Relaxed structures: F-43m BeTe(110) on P63mc ZnO(11-20)

4 cells of BeTe(110) on 3 of ZnO(11-20), with [001] along [1-100]; the film is strained by −0.8% and −2.3% in the plane and +0.8% along its normal. The learned potential PET-MAD placed the film on the substrate, for up to three pairs of terminations. DFT then relaxed up to 6 Å on each side of the interface, with the rest of the substrate held and the rest of the film rigid, and the same atoms of each slab alone.

The interface (40 Be, 84 O, 40 Te and 84 Zn atoms), relaxed in r2SCAN+rVV10:
248
Lattice="0 5.5981 0 -15.6056 0 0 0 0 56" pbc="T T F"
O -12.363 0.98 7.492
O -7.161 0.98 7.492
O -1.959 0.98 7.492
O -14.964 4.628 7.494
O -9.762 4.628 7.494
O -4.56 4.628 7.494
Zn -10.541 0.711 7.737
Zn -5.339 0.711 7.737
Zn -0.137 0.711 7.737
Zn -13.14 4.895 7.74
Zn -7.938 4.895 7.74
Zn -2.737 4.895 7.74
O -14.975 1.843 9.113
O -9.773 1.843 9.113
O -4.571 1.843 9.113
Zn -13.005 1.911 9.062
Zn -7.803 1.911 9.062
Zn -2.601 1.911 9.062
Zn -10.404 3.692 9.061
Zn -5.202 3.692 9.061
Zn 0 3.692 9.061
O -12.373 3.761 9.112
O -7.171 3.761 9.112
O -1.97 3.761 9.112
O -12.387 0.95 10.71
Zn -10.413 0.916 10.743
O -7.186 0.95 10.71
Zn -5.211 0.916 10.743
O -1.984 0.95 10.71
Zn -0.009 0.916 10.743
O -14.988 4.651 10.711
Zn -13.013 4.683 10.745
O -9.786 4.651 10.711
Zn -7.811 4.683 10.745
O -4.584 4.651 10.711
Zn -2.61 4.683 10.745
O -14.978 1.866 12.332
Zn -13.003 1.866 12.332
O -9.776 1.866 12.332
Zn -7.801 1.866 12.332
O -4.574 1.866 12.332
Zn -2.599 1.866 12.332
Zn -15.604 3.732 12.332
O -12.377 3.732 12.332
Zn -10.402 3.732 12.332
O -7.175 3.732 12.332
Zn -5.2 3.732 12.332
O -1.974 3.732 12.332
Zn -15.604 0.933 13.948
O -12.377 0.933 13.948
Zn -10.402 0.933 13.948
O -7.175 0.933 13.948
Zn -5.2 0.933 13.948
O -1.974 0.933 13.948
O -14.978 4.665 13.948
Zn -13.003 4.665 13.948
O -9.776 4.665 13.948
Zn -7.801 4.665 13.948
O -4.574 4.665 13.948
Zn -2.599 4.665 13.948
O -14.978 1.866 15.565
Zn -13.003 1.866 15.565
O -9.776 1.866 15.565
Zn -7.801 1.866 15.565
O -4.574 1.866 15.565
Zn -2.599 1.866 15.565
Zn -15.604 3.732 15.565
O -12.377 3.732 15.565
Zn -10.402 3.732 15.565
O -7.175 3.732 15.565
Zn -5.2 3.732 15.565
O -1.974 3.732 15.565
Zn -15.604 0.933 17.181
O -12.377 0.933 17.181
Zn -10.402 0.933 17.181
O -7.175 0.933 17.181
Zn -5.2 0.933 17.181
O -1.974 0.933 17.181
O -14.978 4.665 17.181
Zn -13.003 4.665 17.181
O -9.776 4.665 17.181
Zn -7.801 4.665 17.181
O -4.574 4.665 17.181
Zn -2.599 4.665 17.181
O -14.978 1.866 18.797
Zn -13.003 1.866 18.797
O -9.776 1.866 18.797
Zn -7.801 1.866 18.797
O -4.574 1.866 18.797
Zn -2.599 1.866 18.797
Zn -15.604 3.732 18.797
O -12.377 3.732 18.797
Zn -10.402 3.732 18.797
O -7.175 3.732 18.797
Zn -5.2 3.732 18.797
O -1.974 3.732 18.797
Zn -15.604 0.933 20.413
O -12.377 0.933 20.413
Zn -10.402 0.933 20.413
O -7.175 0.933 20.413
Zn -5.2 0.933 20.413
O -1.974 0.933 20.413
O -14.978 4.665 20.413
Zn -13.003 4.665 20.413
O -9.776 4.665 20.413
Zn -7.801 4.665 20.413
O -4.574 4.665 20.413
Zn -2.599 4.665 20.413
O -14.978 1.866 22.029
Zn -13.003 1.866 22.029
O -9.776 1.866 22.029
Zn -7.801 1.866 22.029
O -4.574 1.866 22.029
Zn -2.599 1.866 22.029
Zn -15.604 3.732 22.029
O -12.377 3.732 22.029
Zn -10.402 3.732 22.029
O -7.175 3.732 22.029
Zn -5.2 3.732 22.029
O -1.974 3.732 22.029
O -7.205 0.917 23.61
O -1.954 0.931 23.608
O -14.954 4.666 23.649
Zn -12.993 4.671 23.607
Zn -7.823 4.666 23.61
O -4.619 4.696 23.646
Zn -2.653 4.698 23.596
Zn -15.597 0.933 23.656
O -12.363 0.934 23.652
Zn -10.376 0.942 23.689
Zn -5.234 0.965 23.659
O -9.811 4.65 23.674
O -1.993 3.736 25.14
Zn -7.81 1.824 25.242
Zn -2.647 1.909 25.162
O -12.337 3.701 25.237
O -7.243 3.678 25.168
Zn -0.063 3.728 25.246
O -14.96 1.875 25.296
Zn -12.994 1.863 25.253
O -4.612 1.938 25.259
Zn -10.347 3.688 25.297
Zn -5.278 3.801 25.29
O -9.804 1.792 25.397
Zn -13.085 4.802 26.568
O -7.086 0.733 26.678
O -2.056 0.897 26.722
Zn -7.872 4.55 26.842
Zn -2.62 4.63 26.819
O -14.956 4.72 26.811
O -12.345 0.923 26.896
Zn -5.112 1.007 26.904
Zn -0.136 0.959 26.854
O -4.564 4.736 26.866
O -9.889 4.571 27.002
Zn -10.337 0.9 27.113
O -1.752 3.557 28.09
O -7.093 3.481 28.16
Zn -7.397 1.677 28.313
Zn -2.577 1.924 28.314
Zn -13.342 1.506 28.48
Zn -15.574 3.858 28.532
Zn -5.288 3.964 28.525
O -15.257 1.858 28.607
O -4.536 2.101 28.58
Zn -10.329 3.547 28.627
O -9.346 1.805 28.667
O -11.946 2.547 29.223
Be -0.225 1.253 29.964
Be -4.498 1.517 30.041
Be -8.927 1.341 30.09
Te -2.488 0.072 30.226
Te -14.133 5.146 30.246
Te -6.41 0.071 30.277
Be -11.823 1.691 30.427
Te -10.462 5.283 30.568
Te -8.39 2.679 32.213
Te -0.544 2.687 32.163
Te -4.464 2.857 32.176
Be -2.461 4.217 32.239
Be -6.473 4.19 32.275
Be -14.211 4.048 32.406
Te -12.282 2.647 32.537
Be -10.334 4.032 32.56
Be -4.465 1.402 34.218
Be -8.347 1.355 34.288
Be -0.585 1.374 34.256
Te -14.261 5.505 34.328
Te -6.415 5.538 34.293
Te -2.519 5.544 34.283
Be -12.286 1.238 34.431
Te -10.289 5.529 34.399
Te -12.272 2.721 36.318
Te -8.371 2.721 36.318
Te -4.469 2.721 36.318
Te -0.568 2.721 36.318
Be -14.223 4.141 36.318
Be -10.321 4.141 36.318
Be -6.42 4.141 36.318
Be -2.518 4.141 36.318
Be -12.272 1.342 38.329
Be -8.371 1.342 38.329
Be -4.469 1.342 38.329
Be -0.568 1.342 38.329
Te -14.223 5.52 38.329
Te -10.321 5.52 38.329
Te -6.42 5.52 38.329
Te -2.519 5.52 38.329
Te -12.272 2.721 40.339
Te -8.371 2.721 40.339
Te -4.469 2.721 40.339
Te -0.568 2.721 40.339
Be -14.223 4.141 40.339
Be -10.321 4.141 40.339
Be -6.42 4.141 40.339
Be -2.518 4.141 40.339
Be -12.272 1.342 42.35
Be -8.371 1.342 42.35
Be -4.469 1.342 42.35
Be -0.568 1.342 42.35
Te -14.223 5.52 42.35
Te -10.321 5.52 42.35
Te -6.42 5.52 42.35
Te -2.519 5.52 42.35
Be -14.221 4.13 44.33
Be -10.32 4.13 44.33
Be -6.418 4.13 44.33
Be -2.517 4.13 44.33
Te -12.27 2.708 44.362
Te -8.369 2.708 44.362
Te -4.468 2.708 44.362
Te -0.566 2.708 44.362
Te -14.22 5.519 46.33
Te -10.319 5.519 46.33
Te -6.418 5.519 46.33
Te -2.516 5.519 46.33
Be -12.27 1.356 46.426
Be -8.369 1.356 46.426
Be -4.467 1.356 46.426
Be -0.566 1.356 46.426
Be -14.219 3.722 47.874
Be -10.318 3.722 47.874
Be -6.416 3.722 47.874
Be -2.515 3.722 47.874
Te -12.268 2.595 48.535
Te -8.367 2.595 48.535
Te -4.465 2.595 48.535
Te -0.564 2.595 48.535

The strained slab of F-43m BeTe(110) alone (40 Be and 40 Te atoms), relaxed in r2SCAN+rVV10:
80
Lattice="0 5.5981 0 -15.6056 0 0 0 0 32" pbc="T T F"
Te -14.231 5.4 6.799
Te -10.329 5.4 6.8
Te -6.429 5.4 6.798
Te -2.526 5.4 6.799
Be -12.28 0.93 7.46
Be -8.379 0.93 7.462
Be -4.478 0.929 7.461
Be -0.576 0.931 7.461
Be -14.233 4.161 8.908
Be -10.33 4.16 8.908
Be -6.43 4.162 8.908
Be -2.53 4.161 8.907
Te -12.281 2.727 9.002
Te -8.379 2.727 9.002
Te -4.479 2.726 9.002
Te -0.579 2.729 9.001
Be -12.282 1.341 11.004
Be -8.381 1.342 11.004
Be -4.48 1.341 11.003
Be -0.578 1.342 11.003
Te -14.233 5.516 10.971
Te -10.331 5.516 10.97
Te -6.431 5.516 10.971
Te -2.528 5.516 10.97
Te -12.284 2.729 12.985
Te -8.383 2.729 12.985
Te -4.481 2.729 12.985
Te -0.58 2.729 12.985
Be -14.235 4.149 12.985
Be -10.333 4.149 12.985
Be -6.432 4.149 12.985
Be -2.53 4.149 12.985
Be -12.284 1.35 14.995
Be -8.383 1.35 14.995
Be -4.481 1.35 14.995
Be -0.58 1.35 14.995
Te -14.235 5.528 14.995
Te -10.333 5.528 14.995
Te -6.432 5.528 14.995
Te -2.531 5.528 14.995
Te -12.284 2.729 17.006
Te -8.383 2.729 17.006
Te -4.481 2.729 17.006
Te -0.58 2.729 17.006
Be -14.235 4.149 17.006
Be -10.333 4.149 17.006
Be -6.432 4.149 17.006
Be -2.53 4.149 17.006
Be -12.284 1.35 19.017
Be -8.383 1.35 19.017
Be -4.481 1.35 19.017
Be -0.58 1.35 19.017
Te -14.235 5.528 19.017
Te -10.333 5.528 19.017
Te -6.432 5.528 19.017
Te -2.531 5.528 19.017
Te -12.282 2.716 21.028
Te -8.381 2.716 21.028
Te -4.48 2.716 21.028
Te -0.578 2.716 21.028
Be -14.233 4.138 20.997
Be -10.332 4.138 20.997
Be -6.43 4.138 20.997
Be -2.529 4.138 20.997
Te -14.232 5.528 22.997
Te -10.331 5.528 22.997
Te -6.43 5.528 22.997
Te -2.528 5.528 22.997
Be -12.282 1.364 23.093
Be -8.381 1.364 23.093
Be -4.479 1.364 23.093
Be -0.578 1.364 23.093
Be -14.231 3.73 24.541
Be -10.329 3.73 24.541
Be -6.428 3.73 24.541
Be -2.527 3.73 24.541
Te -12.28 2.603 25.201
Te -8.379 2.603 25.201
Te -4.477 2.603 25.201
Te -0.576 2.603 25.201
